Relaxed structures: CsPbO6I

Hydrostatic pressure was applied to CsPbO6I. The atoms and the lattice relaxed at each pressure.

CsPbO6I (P312), relaxed in r2SCAN (our DFT code):
{"group": "P312", "cell": {"a": 5.477, "c": 6.73}, "sites": [["Cs", "1a", 0, 0, 0], ["I", "1f", "2/3", "1/3", 0.5], ["O", "6l", 0.4007, 0.0388, 0.6652], ["Pb", "1d", "1/3", "2/3", 0.5]]}

CsPbO6I (P312), relaxed in SCAN+rVV10 (VASP):
{"group": "P312", "cell": {"a": 5.47, "c": 6.61}, "sites": [["Cs", "1a", 0, 0, 0], ["I", "1f", "2/3", "1/3", 0.5], ["O", "6l", 0.4003, 0.0385, 0.6687], ["Pb", "1d", "1/3", "2/3", 0.5]]}

CsPbO6I (P312), at 5 GPa, relaxed in r2SCAN (our DFT code):
{"group": "P312", "cell": {"a": 5.408, "c": 6.235}, "sites": [["Cs", "1a", 0, 0, 0], ["I", "1f", "2/3", "1/3", 0.5], ["O", "6l", 0.4001, 0.0379, 0.678], ["Pb", "1d", "1/3", "2/3", 0.5]]}

CsPbO6I (P312), at 5 GPa, relaxed in PBEsol (our DFT code):
{"group": "P312", "cell": {"a": 5.42, "c": 6.132}, "sites": [["Cs", "1a", 0, 0, 0], ["I", "1f", "2/3", "1/3", 0.5], ["O", "6l", 0.4002, 0.0372, 0.6831], ["Pb", "1d", "1/3", "2/3", 0.5]]}

CsPbO6I (P312), at 5 GPa, relaxed in SCAN+rVV10 (VASP):
{"group": "P312", "cell": {"a": 5.408, "c": 6.149}, "sites": [["Cs", "1a", 0, 0, 0], ["I", "1f", "2/3", "1/3", 0.5], ["O", "6l", 0.4007, 0.0376, 0.6811], ["Pb", "1d", "1/3", "2/3", 0.5]]}

CsPbO6I (P312), at 10 GPa, relaxed in r2SCAN (our DFT code):
{"group": "P312", "cell": {"a": 5.379, "c": 5.877}, "sites": [["Cs", "1a", 0, 0, 0], ["I", "1f", "2/3", "1/3", 0.5], ["O", "6l", 0.4034, 0.0371, 0.689], ["Pb", "1d", "1/3", "2/3", 0.5]]}

CsPbO6I (P312), at 10 GPa, relaxed in PBEsol (our DFT code):
{"group": "P312", "cell": {"a": 5.395, "c": 5.751}, "sites": [["Cs", "1a", 0, 0, 0], ["I", "1f", "2/3", "1/3", 0.5], ["O", "6l", 0.4048, 0.0363, 0.6958], ["Pb", "1d", "1/3", "2/3", 0.5]]}

CsPbO6I (P312), at 10 GPa, relaxed in SCAN+rVV10 (VASP):
{"group": "P312", "cell": {"a": 5.389, "c": 5.77}, "sites": [["Cs", "1a", 0, 0, 0], ["I", "1f", "2/3", "1/3", 0.5], ["O", "6l", 0.4058, 0.0367, 0.6936], ["Pb", "1d", "1/3", "2/3", 0.5]]}

CsPbO6I (P312), at 20 GPa, relaxed in r2SCAN (our DFT code):
{"group": "P312", "cell": {"a": 5.444, "c": 4.974}, "sites": [["Cs", "1a", 0, 0, 0], ["I", "1f", "2/3", "1/3", 0.5], ["O", "6l", 0.4323, 0.0348, 0.7292], ["Pb", "1d", "1/3", "2/3", 0.5]]}

CsPbO6I (P312), at 20 GPa, relaxed in PBEsol (our DFT code):
{"group": "P312", "cell": {"a": 5.444, "c": 4.908}, "sites": [["Cs", "1a", 0, 0, 0], ["I", "1f", "2/3", "1/3", 0.5], ["O", "6l", 0.4318, 0.0339, 0.7349], ["Pb", "1d", "1/3", "2/3", 0.5]]}

CsPbO6I (P312), at 20 GPa, relaxed in SCAN+rVV10 (VASP):
{"group": "P312", "cell": {"a": 5.45, "c": 4.905}, "sites": [["Cs", "1a", 0, 0, 0], ["I", "1f", "2/3", "1/3", 0.5], ["O", "6l", 0.4348, 0.0344, 0.7338], ["Pb", "1d", "1/3", "2/3", 0.5]]}
